Relaxed surfaces of MgZnSe2 (P-4m2)

Miller indices refer to the conventional cell with roughly a = 4.2 Å, c = 5.9 Å. A slab's termination, or an adsorbate's site, needn't be the most stable one. Unless it was free, the lattice is the bulk crystal's, which may come from another functional.

A (100) slab (6 Mg, 12 Se and 6 Zn atoms), relaxed in r2SCAN+rVV10 with the first 8 atoms held:
24
Lattice="4.0798 0 0 0 5.8167 0 0 0 36.7589" pbc="T T F"
Mg 0 0 15.32
Se 2.04 1.529 15.32
Zn 2.04 2.908 17.36
Se 0 4.288 17.36
Mg 0 0 19.399
Se 2.04 1.529 19.399
Zn 2.04 2.908 21.439
Se 0 4.288 21.439
Se 2.04 1.704 7.006
Mg 0 0.414 7.56
Zn 2.04 2.905 9.112
Se 0 4.314 9.195
Se 2.04 1.549 11.21
Mg 0 0.004 11.267
Zn 2.04 2.897 13.268
Se 0 4.281 13.288
Se 2.04 1.51 23.457
Mg 0 5.794 23.504
Zn 2.04 2.892 25.475
Se 0 4.282 25.566
Se 2.04 1.467 27.493
Mg 0 5.76 27.694
Zn 2.04 3.252 29.098
Se 0 4.3 29.786

A (112) slab (10 Mg, 20 Se and 10 Zn atoms), relaxed in r2SCAN+rVV10 with the first 14 atoms held:
40
Lattice="5.7697 0 0 0 8.1929 0 0 0 32.859" pbc="T T F"
Se 1.442 0.136 13.41
Zn 2.885 2.131 13.357
Mg 2.885 6.228 13.357
Zn 0 0.1 15.405
Se 4.327 2.095 15.353
Mg 0 4.196 15.405
Se 4.327 6.298 15.458
Se 1.442 0.063 17.401
Mg 2.885 2.165 17.454
Se 1.442 4.266 17.506
Zn 2.885 6.261 17.454
Se 4.327 6.224 19.449
Mg 0 0.133 19.502
Zn 0 4.229 19.502
Se 4.291 2.035 7.033
Se 4.12 6.265 7.092
Mg 5.412 4.189 7.609
Zn 5.335 0.018 7.716
Mg 2.883 2.097 9.147
Zn 2.901 6.194 9.192
Se 1.431 8.186 9.235
Se 1.451 4.206 9.343
Se 4.316 6.162 11.241
Mg 5.753 0.083 11.338
Se 4.287 2.174 11.327
Zn 5.754 4.157 11.337
Se 1.441 4.125 13.314
Se 4.326 2.236 19.545
Zn 2.869 2.204 21.522
Se 1.402 4.187 21.532
Mg 2.868 6.278 21.52
Se 1.431 0.198 21.618
Se 4.336 2.154 23.516
Se 4.316 6.367 23.624
Zn 0.017 0.166 23.667
Mg 5.768 4.264 23.711
Zn 2.45 6.343 25.143
Mg 2.527 2.172 25.25
Se 1.236 0.095 25.767
Se 1.406 4.325 25.826
